Relaxed structures from a DFT study of the coincidence interface of Ru(0001) with N-terminated WC-type TaN(0001)

They can include metastable forms and reference structures, such as a clean host or a free molecule. Learned potentials proposed many of the starting structures, and made any amorphous part.

A periodic cell (N52Ru97Ta39), relaxed in r2SCAN with the first 42 atoms held:
188
Lattice="10.8172 0 0 -5.4086 9.368 0 -5.4086 3.1227 22.3276" pbc="T T T"
Ru 6.573 0.16 0.918
Ru 7.962 2.414 0.85
Ru -1.58 4.72 0.911
Ru 6.539 4.765 0.911
Ru 5.18 7.023 0.85
Ru -2.89 7.079 0.911
Ru -0.255 7.127 0.85
Ru 2.391 7.052 0.918
Ru 3.923 9.352 0.918
Ru -0.187 2.322 0.966
Ru 2.493 2.399 1.001
Ru 5.21 2.477 0.957
Ru 1.067 4.713 0.957
Ru 3.766 4.758 0.966
Ru -4.207 9.375 0.957
Ru -1.509 9.484 0.966
Ta -2.513 3.827 20.244
Ta -4.585 6.02 20.244
Ta -1.65 6.718 20.244
Ta 5.382 3.135 20.268
Ta 0.411 4.533 20.268
Ta 3.305 5.283 20.255
Ta 1.244 7.453 20.263
Ta -6.669 8.159 20.263
Ta -3.723 8.896 20.268
Ta -0.824 9.621 20.255
Ta -8.732 10.321 20.263
Ta -5.82 11.028 20.255
Ta -2.916 11.767 20.295
N -2.916 5.522 21.345
N -0.888 3.342 21.391
N -5.817 4.856 21.391
N -0.02 6.228 21.399
N -4.975 7.676 21.399
N -2.042 8.367 21.391
N -9.161 12.029 21.399
N 2.049 4.13 21.506
N 2.893 6.957 21.502
N 0.831 9.142 21.502
N -7.063 9.834 21.502
N -4.194 10.517 21.506
N -1.194 11.285 21.506
Ru -0.22 0.82 3.008
Ru 2.483 0.83 3.018
Ru 5.208 0.828 3.006
Ru 7.917 0.827 2.969
Ru -1.561 3.176 2.974
Ru 1.143 3.176 3.02
Ru 3.849 3.167 3.015
Ru 6.576 3.163 2.976
Ru -2.916 5.515 2.96
Ru -0.216 5.542 2.982
Ru 2.489 5.527 3.01
Ru 5.198 5.511 2.971
Ru -4.292 7.839 2.978
Ru 3.832 7.846 2.97
Ru -1.568 7.858 2.973
Ru 1.136 7.873 2.965
Ru -0.215 2.375 5.11
Ru 2.499 2.376 5.135
Ru 5.196 2.381 5.106
Ru 7.916 2.378 5.099
Ru -1.561 4.731 5.079
Ru 1.14 4.73 5.111
Ru 3.84 4.72 5.104
Ru 6.549 4.724 5.078
Ru -2.927 7.066 5.08
Ru -0.21 7.085 5.102
Ru 2.48 7.072 5.11
Ru 5.182 7.061 5.102
Ru -4.271 9.407 5.113
Ru -1.568 9.422 5.108
Ru 1.147 9.424 5.11
Ru 3.846 9.4 5.114
Ru 1.136 3.125 7.2
Ru 3.857 3.148 7.248
Ru 6.555 3.147 7.212
Ru -2.912 5.498 7.234
Ru -0.214 5.51 7.233
Ru 2.509 5.515 7.241
Ru 5.194 5.496 7.237
Ru -4.285 7.828 7.244
Ru -1.588 7.849 7.205
Ru 1.15 7.863 7.24
Ru 2.506 10.184 7.249
Ru -1.56 3.168 7.251
Ru 3.831 7.834 7.256
Ru -5.629 10.17 7.266
Ru -2.921 10.168 7.265
Ru -0.209 10.184 7.259
Ru 1.216 4.651 9.242
Ru 7.899 2.362 9.349
Ru 6.527 4.684 9.298
Ru -2.93 7.063 9.328
Ru -0.227 7.144 9.277
Ru -0.197 2.356 9.362
Ru 2.498 2.357 9.369
Ru 5.199 2.351 9.381
Ru -1.541 4.747 9.374
Ru 3.829 4.712 9.366
Ru 2.473 7.037 9.407
Ru 5.161 7.049 9.366
Ru -4.287 9.385 9.39
Ru -1.557 9.385 9.381
Ru 1.151 9.44 9.377
Ru 3.845 9.381 9.399
Ru 0.316 5.755 11.189
Ru -3.151 5.534 11.319
Ru -1.502 3.054 11.353
Ru 3.863 3.066 11.407
Ru 6.627 3.108 11.417
Ru 1.194 3.199 11.355
Ru 5.186 5.376 11.391
Ru -4.376 7.78 11.424
Ru -1.67 7.857 11.442
Ru -2.989 10.15 11.415
Ru 3.798 7.754 11.495
Ru 1.067 8.043 11.471
Ru -5.581 10.233 11.539
Ru 2.588 10.22 11.483
Ru -0.299 10.179 11.607
Ru 2.669 5.328 11.764
Ru -1.27 5.142 12.715
N 4.2 1.93 13.237
N 0.825 9.175 13.237
N -7.053 9.871 13.228
N -4.168 10.54 13.238
N 2.051 4.124 13.313
N 2.914 6.968 13.25
N -4.944 7.712 13.348
N 7.029 2.712 13.356
N -0.93 3.32 13.36
N 5.004 4.879 13.358
N -3.051 5.53 13.413
N 0.158 6.269 13.386
N -2.045 8.364 13.374
Ta 2.491 2.403 14.46
Ta 5.369 3.147 14.493
Ta 3.319 5.302 14.528
Ta -4.624 6.06 14.539
Ta 1.288 7.498 14.517
Ta -6.658 8.189 14.478
Ta -3.728 8.909 14.504
Ta -0.824 9.623 14.496
Ta 2.089 10.35 14.475
Ta -5.812 11.029 14.493
Ta -2.566 3.801 14.593
Ta 0.474 4.55 14.601
Ta -1.651 6.792 14.605
N -3.774 2.638 16
N -0.839 3.356 16.01
N 2.087 4.08 16.003
N 4.97 4.825 15.999
N -2.917 5.54 16.023
N 0.014 6.254 16.016
N 2.911 6.989 15.978
N -5.001 7.711 15.995
N -2.072 8.438 16.01
N 0.842 9.151 15.967
N -7.066 9.856 15.959
N -4.159 10.577 15.969
N -1.26 11.305 15.967
Ta 5.391 3.131 17.385
Ta -2.505 3.844 17.399
Ta 0.417 4.561 17.409
Ta 3.323 5.293 17.395
Ta -4.583 6.019 17.39
Ta -1.662 6.739 17.406
Ta 1.249 7.458 17.389
Ta -6.659 8.179 17.38
Ta -3.745 8.903 17.388
Ta -0.83 9.626 17.384
Ta -8.74 10.334 17.379
Ta -5.825 11.052 17.38
Ta -2.914 11.772 17.387
N -3.756 2.637 18.78
N -0.833 3.343 18.779
N 2.075 4.072 18.805
N 4.973 4.813 18.778
N -2.918 5.529 18.767
N 0.006 6.25 18.786
N 2.902 6.973 18.798
N -4.999 7.698 18.779
N -2.069 8.429 18.779
N 0.836 9.142 18.796
N -7.072 9.844 18.793
N -4.153 10.572 18.798
N -1.257 11.303 18.799

A periodic cell (N52Ru97Ta39), relaxed in r2SCAN with the first 42 atoms held:
188
Lattice="10.8172 0 0 -5.4086 9.368 0 -5.4086 3.1227 22.3276" pbc="T T T"
Ru 6.573 0.16 0.918
Ru 7.962 2.414 0.85
Ru -1.58 4.72 0.911
Ru 6.539 4.765 0.911
Ru 5.18 7.023 0.85
Ru -2.89 7.079 0.911
Ru -0.255 7.127 0.85
Ru 2.391 7.052 0.918
Ru 3.923 9.352 0.918
Ru -0.187 2.322 0.966
Ru 2.493 2.399 1.001
Ru 5.21 2.477 0.957
Ru 1.067 4.713 0.957
Ru 3.766 4.758 0.966
Ru -4.207 9.375 0.957
Ru -1.509 9.484 0.966
Ta -2.513 3.827 20.244
Ta -4.585 6.02 20.244
Ta -1.65 6.718 20.244
Ta 5.382 3.135 20.268
Ta 0.411 4.533 20.268
Ta 3.305 5.283 20.255
Ta 1.244 7.453 20.263
Ta -6.669 8.159 20.263
Ta -3.723 8.896 20.268
Ta -0.824 9.621 20.255
Ta -8.732 10.321 20.263
Ta -5.82 11.028 20.255
Ta -2.916 11.767 20.295
N -2.916 5.522 21.345
N -0.888 3.342 21.391
N -5.817 4.856 21.391
N -0.02 6.228 21.399
N -4.975 7.676 21.399
N -2.042 8.367 21.391
N -9.161 12.029 21.399
N 2.049 4.13 21.506
N 2.893 6.957 21.502
N 0.831 9.142 21.502
N -7.063 9.834 21.502
N -4.194 10.517 21.506
N -1.194 11.285 21.506
Ru -0.215 0.829 3.003
Ru 2.493 0.833 3.017
Ru 5.217 0.834 2.998
Ru 7.925 0.831 2.967
Ru -1.552 3.178 2.971
Ru 1.153 3.186 3.022
Ru 3.858 3.173 3.018
Ru 6.583 3.169 2.976
Ru -2.914 5.518 2.955
Ru -0.211 5.546 2.975
Ru 2.494 5.533 3.004
Ru 5.205 5.515 2.973
Ru -4.283 7.84 2.975
Ru -1.563 7.863 2.972
Ru 1.145 7.88 2.963
Ru 3.839 7.852 2.967
Ru -0.187 2.393 5.113
Ru 2.514 2.396 5.125
Ru 5.225 2.395 5.106
Ru 7.929 2.392 5.089
Ru -1.554 4.73 5.068
Ru 1.154 4.744 5.109
Ru 3.854 4.732 5.098
Ru 6.561 4.73 5.084
Ru -2.909 7.078 5.072
Ru -0.199 7.102 5.086
Ru 2.499 7.094 5.108
Ru 5.199 7.071 5.092
Ru -4.273 9.407 5.089
Ru -1.537 9.418 5.105
Ru 1.162 9.428 5.106
Ru 3.862 9.416 5.112
Ru -1.527 3.177 7.247
Ru 1.176 3.189 7.241
Ru 3.926 3.2 7.223
Ru -2.901 5.51 7.231
Ru -0.239 5.541 7.175
Ru 2.539 5.548 7.217
Ru 5.212 5.506 7.243
Ru -4.253 7.84 7.244
Ru -1.544 7.85 7.24
Ru 1.164 7.871 7.237
Ru 3.869 7.862 7.244
Ru -2.905 10.114 7.157
Ru -5.595 10.197 7.249
Ru -0.174 10.197 7.244
Ru 2.512 10.197 7.241
Ru 6.591 3.171 7.253
Ru 2.67 2.216 9.131
Ru 1.113 4.926 9.203
Ru -2.862 2.38 9.348
Ru -1.525 4.746 9.337
Ru -0.134 2.404 9.37
Ru 5.243 2.39 9.419
Ru 3.867 4.732 9.405
Ru 6.568 4.731 9.355
Ru -2.888 7.066 9.358
Ru -0.186 7.084 9.364
Ru 2.52 7.097 9.386
Ru 5.216 7.056 9.36
Ru -6.937 9.422 9.366
Ru -4.241 9.405 9.365
Ru -1.525 9.395 9.385
Ru 1.17 9.417 9.4
Ru 1.9 3.483 10.875
Ru 6.721 3.119 11.412
Ru -1.532 3.224 11.366
Ru 5.244 5.438 11.445
Ru -2.882 5.499 11.399
Ru -0.189 5.591 11.435
Ru -4.318 7.824 11.418
Ru 3.875 7.837 11.432
Ru -1.62 7.882 11.446
Ru -5.629 10.091 11.413
Ru -2.966 10.191 11.389
Ru 1.127 7.879 11.493
Ru -0.169 10.155 11.479
Ru 2.603 10.213 11.472
Ru 2.542 5.68 11.66
Ru 4.16 3.054 11.768
Ru 0.681 2.867 12.62
N 0.79 9.127 13.226
N 4.95 4.819 13.338
N 2.925 6.969 13.278
N -4.947 7.723 13.341
N -7.079 9.865 13.268
N -4.085 10.523 13.346
N 4.128 1.945 13.378
N 6.989 2.691 13.369
N -1.02 3.352 13.41
N 2.055 4.198 13.379
N -2.92 5.514 13.386
N -0.032 6.187 13.368
N -2.05 8.378 13.356
Ta 5.363 3.134 14.54
Ta -2.585 3.844 14.54
Ta 3.321 5.322 14.538
Ta -4.605 6.025 14.487
Ta -1.678 6.722 14.503
Ta 1.236 7.454 14.477
Ta -6.666 8.178 14.488
Ta -3.732 8.874 14.522
Ta -0.833 9.61 14.506
Ta 2.049 10.324 14.475
Ta 2.494 2.411 14.589
Ta 0.386 4.592 14.585
Ta -5.892 10.986 14.59
N -3.778 2.641 15.999
N -0.856 3.341 16.024
N 2.051 4.089 16.032
N 4.961 4.822 16.001
N -2.94 5.528 16
N -0.015 6.256 16.006
N 2.895 6.978 15.975
N -5.002 7.692 15.985
N -2.086 8.409 15.993
N 0.823 9.131 15.959
N -7.109 9.831 15.988
N -4.176 10.569 16.017
N -1.263 11.294 16.022
Ta 5.389 3.127 17.401
Ta -2.514 3.838 17.391
Ta 0.398 4.562 17.412
Ta 3.307 5.288 17.398
Ta -4.595 6.011 17.378
Ta -1.678 6.73 17.383
Ta 1.236 7.451 17.38
Ta -6.672 8.164 17.383
Ta -3.753 8.89 17.393
Ta -0.842 9.611 17.387
Ta -8.758 10.326 17.382
Ta -5.841 11.04 17.407
Ta -2.925 11.77 17.422
N -3.757 2.634 18.782
N -0.844 3.344 18.784
N 2.065 4.075 18.812
N 4.968 4.813 18.779
N -2.925 5.526 18.761
N -0.006 6.252 18.782
N 2.892 6.97 18.798
N -5.005 7.689 18.778
N -2.075 8.417 18.776
N 0.828 9.134 18.796
N -7.085 9.833 18.8
N -4.159 10.563 18.81
N -1.26 11.296 18.809

A slab (N52Ru96Ta39), relaxed in r2SCAN with the first 42 atoms held:
187
Lattice="10.8172 0 0 -5.4086 9.368 0 0 0 33.6861" pbc="T T F"
Ta 4.583 0.255 13.539
Ta 7.492 0.954 13.547
Ta -0.413 1.661 13.539
Ta 8.303 3.828 13.528
Ta 3.303 5.285 13.539
Ta 6.23 6.021 13.528
Ta -1.652 6.719 13.528
Ta 1.243 7.454 13.547
Ta 4.147 8.16 13.547
Ta 2.491 2.4 13.579
Ta 5.381 3.136 13.552
Ta 0.409 4.535 13.552
Ta -3.725 8.898 13.552
N -2.918 5.523 14.629
N 7.063 2.662 14.683
N -0.89 3.343 14.675
N 4.998 4.857 14.675
N -0.022 6.229 14.683
N 5.84 7.677 14.683
N -2.044 8.369 14.675
N 9.161 0.468 14.786
N 1.213 1.15 14.79
N 4.212 1.919 14.79
N 2.047 4.132 14.79
N 2.891 6.958 14.786
N 0.83 9.143 14.786
Ru 2.389 0.808 16.529
Ru 5.179 0.779 16.462
Ru 7.926 0.835 16.522
Ru -0.257 0.883 16.462
Ru 3.921 3.108 16.529
Ru 1.163 3.284 16.529
Ru 2.551 5.538 16.462
Ru 3.827 7.844 16.522
Ru 1.129 7.889 16.522
Ru 6.608 3.131 16.569
Ru -1.511 3.24 16.577
Ru 5.219 5.446 16.577
Ru -2.918 5.523 16.613
Ru -0.2 5.601 16.569
Ru -4.344 7.837 16.569
Ru -1.644 7.882 16.577
N 9.146 0.479 6.704
N 1.242 1.199 6.708
N 4.155 1.919 6.708
N 7.065 2.641 6.7
N -0.84 3.362 6.7
N 2.076 4.082 6.708
N 4.989 4.804 6.7
N -2.918 5.523 6.692
N -0.004 6.241 6.7
N 2.909 6.965 6.704
N 5.821 7.687 6.7
N -2.085 8.403 6.7
N 0.827 9.124 6.704
Ta 4.568 0.238 7.706
Ta 7.48 0.96 7.703
Ta -0.42 1.682 7.706
Ta 2.491 2.4 7.717
Ta 5.399 3.121 7.705
Ta 8.313 3.841 7.695
Ta 0.413 4.558 7.705
Ta 3.325 5.28 7.706
Ta 6.236 6.005 7.695
Ta -1.668 6.722 7.695
Ta 1.244 7.441 7.703
Ta 4.157 8.168 7.703
Ta -3.747 8.889 7.705
N 9.149 0.477 9.285
N 1.247 1.201 9.292
N 4.152 1.923 9.292
N 7.064 2.637 9.282
N -0.833 3.356 9.283
N 2.074 4.077 9.292
N 4.981 4.801 9.283
N -2.918 5.523 9.274
N -0.001 6.242 9.282
N 2.905 6.964 9.285
N 5.818 7.69 9.282
N -2.083 8.411 9.283
N 0.828 9.128 9.285
Ta 8.315 3.839 10.649
Ta 6.233 6.005 10.649
Ta -1.667 6.725 10.649
Ta 4.573 0.242 10.662
Ta 7.484 0.959 10.661
Ta -0.419 1.676 10.662
Ta 2.491 2.4 10.679
Ta 5.4 3.123 10.662
Ta 0.411 4.558 10.662
Ta 3.319 5.282 10.662
Ta 1.243 7.445 10.661
Ta 4.155 8.165 10.661
Ta -3.746 8.888 10.662
N -2.918 5.523 12.038
N 9.152 0.469 12.083
N 1.253 1.197 12.088
N 4.152 1.93 12.088
N 7.067 2.638 12.062
N -0.836 3.344 12.058
N 2.068 4.074 12.088
N 4.972 4.809 12.058
N -0.003 6.245 12.062
N 2.897 6.965 12.083
N 5.817 7.686 12.062
N -2.072 8.415 12.058
N 0.832 9.134 12.083
Ru 1.137 1.635 18.594
Ru 3.831 1.61 18.594
Ru 6.528 1.603 18.603
Ru 9.248 1.621 18.598
Ru -0.2 3.958 18.631
Ru 2.505 3.956 18.594
Ru 5.186 3.952 18.631
Ru 7.893 3.96 18.644
Ru -1.561 6.299 18.644
Ru 1.163 6.295 18.603
Ru 3.846 6.306 18.598
Ru 6.55 6.31 18.644
Ru -0.213 8.641 18.598
Ru 2.491 8.646 18.582
Ru -2.921 8.658 18.631
Ru 5.191 8.67 18.603
Ru -0.215 0.849 20.733
Ru 5.187 0.833 20.733
Ru 7.897 0.841 20.722
Ru 2.5 5.519 20.733
Ru 1.139 7.862 20.722
Ru 3.846 7.866 20.722
Ru 2.483 0.843 20.757
Ru -1.566 3.187 20.751
Ru 1.146 3.186 20.757
Ru 3.844 3.172 20.757
Ru 6.55 3.175 20.751
Ru -2.918 5.523 20.765
Ru -0.21 5.528 20.751
Ru 5.201 5.52 20.751
Ru -4.276 7.865 20.751
Ru -1.57 7.861 20.751
Ru 1.137 1.618 22.907
Ru 3.845 1.619 22.907
Ru 6.548 1.616 22.901
Ru 9.251 1.616 22.898
Ru -0.212 3.961 22.901
Ru 2.491 3.963 22.907
Ru 5.194 3.961 22.901
Ru 7.899 3.959 22.906
Ru -1.563 6.304 22.906
Ru 1.141 6.306 22.901
Ru 3.84 6.306 22.898
Ru 6.546 6.305 22.906
Ru -2.918 8.647 22.901
Ru -0.209 8.647 22.898
Ru 2.491 8.646 22.888
Ru 5.192 8.646 22.901
Ru -0.214 0.839 25.029
Ru 2.491 0.84 25.034
Ru 5.196 0.838 25.029
Ru 7.9 0.837 25.028
Ru -1.564 3.18 25.031
Ru 1.14 3.181 25.034
Ru 3.843 3.18 25.034
Ru 6.546 3.179 25.032
Ru -2.918 5.523 25.035
Ru -0.211 5.523 25.032
Ru 2.491 5.524 25.029
Ru 5.193 5.522 25.031
Ru -4.271 7.867 25.032
Ru -1.565 7.867 25.031
Ru 1.14 7.866 25.028
Ru 3.841 7.866 25.028
Ru 1.139 1.62 27.083
Ru 3.843 1.619 27.083
Ru 6.549 1.617 27.079
Ru 9.252 1.618 27.079
Ru -0.211 3.962 27.079
Ru 2.491 3.961 27.083
Ru 5.195 3.959 27.079
Ru 7.901 3.96 27.077
Ru -1.565 6.305 27.077
Ru 1.14 6.306 27.079
Ru 3.842 6.304 27.079
Ru 6.546 6.303 27.077
Ru -2.919 8.647 27.079
Ru -0.212 8.647 27.079
Ru 2.491 8.646 27.077
Ru 5.193 8.646 27.079

A slab (N52Ru96Ta39), relaxed in r2SCAN with the first 42 atoms held:
187
Lattice="10.8172 0 0 -5.4086 9.368 0 0 0 33.3413" pbc="T T F"
Ta 4.585 0.253 15.331
Ta 7.494 0.953 15.338
Ta -0.411 1.66 15.331
Ta 5.382 3.135 15.343
Ta 8.305 3.827 15.32
Ta 0.411 4.533 15.343
Ta 3.305 5.283 15.331
Ta 6.232 6.02 15.32
Ta -1.65 6.718 15.32
Ta 1.244 7.453 15.338
Ta 4.149 8.159 15.338
Ta -3.723 8.896 15.343
Ta 2.493 2.399 15.371
N -2.916 5.522 16.421
N 7.065 2.661 16.475
N -0.888 3.342 16.467
N 5 4.856 16.467
N -0.02 6.228 16.475
N 5.842 7.676 16.475
N -2.042 8.367 16.467
N 9.163 0.466 16.577
N 1.215 1.149 16.582
N 4.214 1.917 16.582
N 2.049 4.13 16.582
N 2.893 6.957 16.577
N 0.831 9.142 16.577
Ru 2.391 0.807 18.321
Ru 5.18 0.778 18.254
Ru 7.927 0.834 18.314
Ru -0.255 0.882 18.254
Ru 3.923 3.107 18.321
Ru 1.165 3.283 18.321
Ru 2.553 5.537 18.254
Ru 3.829 7.843 18.314
Ru 1.131 7.888 18.314
Ru 6.61 3.129 18.361
Ru -1.509 3.239 18.369
Ru 5.221 5.445 18.369
Ru -2.916 5.522 18.404
Ru -0.198 5.599 18.361
Ru -4.342 7.836 18.361
Ru -1.642 7.881 18.369
Ru 1.453 3.472 6.415
Ru -1.57 8.114 6.424
Ru 7.093 2.888 6.457
Ru -0.083 6.095 6.492
Ru 8.254 0.814 6.568
Ru -1.002 3.611 6.58
Ru -2.711 5.531 6.585
Ru 5.569 5.529 6.593
Ru -3.967 8.22 6.696
Ru 4.634 3.247 6.813
Ru 2.694 5.498 6.75
Ru 4.315 7.677 6.816
Ru 5.266 0.657 6.858
Ru -0.087 0.9 6.854
Ru 2.568 1.374 6.851
Ru 1.649 7.947 6.884
N 2.921 6.969 8.222
N 9.222 0.528 8.317
N 4.15 1.901 8.284
N 1.973 4.078 8.291
N 4.969 4.767 8.323
N 5.812 7.663 8.332
N 0.844 9.124 8.346
N 1.247 1.171 8.358
N 7.093 2.689 8.404
N -0.859 3.401 8.446
N -0.05 6.222 8.422
N -2.032 8.322 8.366
N -2.888 5.492 8.452
Ta 7.488 0.967 9.533
Ta 3.317 5.268 9.537
Ta 6.225 5.994 9.535
Ta -3.739 8.873 9.544
Ta 4.566 0.222 9.568
Ta -0.409 1.702 9.588
Ta 2.49 2.409 9.561
Ta 5.4 3.105 9.563
Ta 8.304 3.832 9.598
Ta 0.425 4.562 9.586
Ta -1.653 6.725 9.595
Ta 1.243 7.435 9.581
Ta 4.166 8.186 9.569
N 9.152 0.475 11.026
N 1.257 1.198 11.045
N 4.151 1.918 11.027
N 7.049 2.628 11.039
N 2.087 4.068 11.032
N 4.973 4.802 11.019
N 2.912 6.962 11.017
N 5.821 7.688 11.022
N -2.076 8.419 11.037
N 0.829 9.127 11.037
N -0.83 3.344 11.063
N -2.932 5.524 11.052
N 0.016 6.253 11.051
Ta 4.573 0.242 12.449
Ta 7.483 0.954 12.444
Ta 5.398 3.118 12.448
Ta 8.313 3.836 12.448
Ta 3.323 5.28 12.44
Ta 6.231 6.004 12.434
Ta -1.667 6.724 12.448
Ta 4.157 8.164 12.447
Ta -3.744 8.888 12.446
Ta -0.415 1.673 12.457
Ta 2.495 2.398 12.46
Ta 0.416 4.556 12.457
Ta 1.248 7.444 12.454
N 7.066 2.633 13.844
N -0.832 3.343 13.846
N 4.972 4.808 13.837
N -2.92 5.522 13.825
N 0 6.244 13.848
N 5.818 7.686 13.841
N -2.072 8.416 13.841
N 9.151 0.467 13.864
N 1.257 1.194 13.87
N 4.154 1.929 13.869
N 2.072 4.073 13.867
N 2.902 6.962 13.863
N 0.835 9.133 13.864
Ru 1.139 1.634 20.389
Ru 3.832 1.609 20.389
Ru 6.531 1.602 20.398
Ru 9.25 1.62 20.392
Ru -0.198 3.957 20.425
Ru 2.507 3.953 20.389
Ru 5.188 3.95 20.425
Ru 7.896 3.959 20.438
Ru -1.559 6.298 20.438
Ru 1.164 6.295 20.398
Ru 3.848 6.305 20.392
Ru 6.551 6.308 20.438
Ru -0.211 8.64 20.392
Ru 2.493 8.644 20.375
Ru -2.92 8.657 20.425
Ru 5.192 8.668 20.398
Ru -0.214 0.849 22.543
Ru 5.188 0.829 22.543
Ru 7.899 0.84 22.532
Ru 2.505 5.518 22.543
Ru 1.14 7.86 22.532
Ru 3.848 7.864 22.532
Ru 2.483 0.841 22.569
Ru -1.564 3.187 22.561
Ru 1.148 3.186 22.57
Ru 3.847 3.17 22.569
Ru 6.553 3.174 22.562
Ru -2.916 5.522 22.576
Ru -0.209 5.528 22.562
Ru 5.204 5.518 22.561
Ru -4.275 7.863 22.562
Ru -1.57 7.86 22.561
Ru 1.139 1.618 24.705
Ru 3.846 1.616 24.705
Ru 6.549 1.614 24.7
Ru 9.252 1.616 24.697
Ru -0.21 3.961 24.701
Ru 2.494 3.962 24.705
Ru 5.197 3.958 24.701
Ru 7.901 3.958 24.708
Ru -1.562 6.303 24.708
Ru 1.145 6.304 24.7
Ru 3.844 6.304 24.697
Ru 6.547 6.303 24.707
Ru -2.918 8.645 24.701
Ru -0.209 8.644 24.697
Ru 2.493 8.644 24.687
Ru 5.193 8.647 24.7
Ru -0.213 0.839 26.744
Ru 5.196 0.835 26.744
Ru 7.902 0.839 26.741
Ru -1.563 3.179 26.749
Ru 2.495 5.522 26.744
Ru 5.196 5.522 26.749
Ru -4.274 7.867 26.75
Ru -1.563 7.864 26.75
Ru 1.139 7.863 26.741
Ru 3.846 7.863 26.741
Ru 2.492 0.843 26.751
Ru 1.146 3.178 26.751
Ru 3.841 3.176 26.751
Ru 6.549 3.173 26.75
Ru -2.916 5.522 26.754
Ru -0.206 5.525 26.75
